Relaxed structures: C2/m SrBi2O4(100) on Fm-3m GeTe(110)

1 cell of SrBi2O4(100) on 1 of GeTe(110), with [010] along [1-10]; the film is strained by −1.5% and −3.1% in the plane and +2.0% along its normal. The learned potential PET-MAD placed the film on the substrate, for up to three pairs of terminations. DFT then relaxed up to 6 Å on each side of the interface, with the rest of the substrate held and the rest of the film rigid, and the same atoms of each slab alone.

The interface (8 Bi, 11 Ge, 16 O, 4 Sr and 11 Te atoms), relaxed in r2SCAN+rVV10:
50
Lattice="4.2036 0 0 0 5.9447 0 0 0 56" pbc="T T F"
Te 0.003 2.885 7.614
Ge 0.003 0.172 7.907
Ge 2.106 3.04 9.501
Te 2.105 5.878 9.743
Te 0 2.919 11.944
Ge 0.002 0.193 12.027
Te 2.102 0 13.979
Ge 2.102 2.972 13.979
Ge 0 0 16.081
Te 0 2.972 16.081
Te 2.102 0 18.183
Ge 2.102 2.972 18.183
Ge 0 0 20.285
Te 0 2.972 20.285
Te 2.102 0 22.387
Ge 2.102 2.972 22.387
Ge 0 5.733 24.363
Te 0 3.001 24.453
Te 2.101 0.035 26.679
Ge 2.101 2.877 26.797
Ge 4.202 5.71 28.542
Te 4.203 3.016 28.686
Bi 2.115 1.284 31.742
O 2.115 3.389 32.101
O 0.014 1.917 32.187
Bi 0.013 4.12 32.325
O 2.116 0.447 33.612
O 0.014 3.942 34.331
Sr 0.014 1.523 34.84
Sr 2.115 4.674 35.505
O 2.116 2.26 36.073
O 0.012 5.695 36.657
Bi 2.118 2.151 38.089
O 0.016 2.873 38.333
O 2.117 4.321 38.259
Bi 0.016 5.008 38.589
Bi 0.017 1.859 41.518
O 2.118 2.546 41.848
O 0.012 3.994 41.769
Bi 2.115 4.714 42.013
O 0.016 1.167 43.446
O 2.117 4.58 44.029
Sr 2.118 2.182 44.614
Sr 0.015 5.331 45.244
O 0.016 2.924 45.815
O 2.115 0.431 46.433
Bi 0.015 2.782 47.825
O 2.118 3.51 48.028
O 0.015 4.96 47.976
Bi 2.117 5.634 48.333

The strained slab of C2/m SrBi2O4(100) alone (8 Bi, 16 O and 4 Sr atoms), relaxed in r2SCAN+rVV10:
28
Lattice="4.2036 0 0 0 5.9447 0 0 0 30.24" pbc="T T F"
Bi 2.117 1.265 6.821
O 0.015 1.917 7.219
O 2.117 3.378 7.151
Bi 0.015 4.107 7.375
O 2.117 0.476 8.704
O 0.015 3.951 9.379
Sr 0.016 1.538 9.915
Sr 2.117 4.689 10.57
O 2.118 2.28 11.142
O 0.013 5.711 11.724
Bi 2.119 2.168 13.156
O 2.118 4.337 13.326
O 0.017 2.889 13.4
Bi 0.017 5.024 13.656
Bi 0.018 1.875 16.585
O 0.013 4.01 16.836
O 2.119 2.563 16.915
Bi 2.116 4.73 17.081
O 0.018 1.184 18.513
O 2.118 4.596 19.096
Sr 2.119 2.198 19.681
Sr 0.016 5.347 20.311
O 0.017 2.941 20.882
O 2.116 0.447 21.5
Bi 0.016 2.799 22.893
O 0.016 4.976 23.044
O 2.119 3.527 23.095
Bi 2.119 5.651 23.401
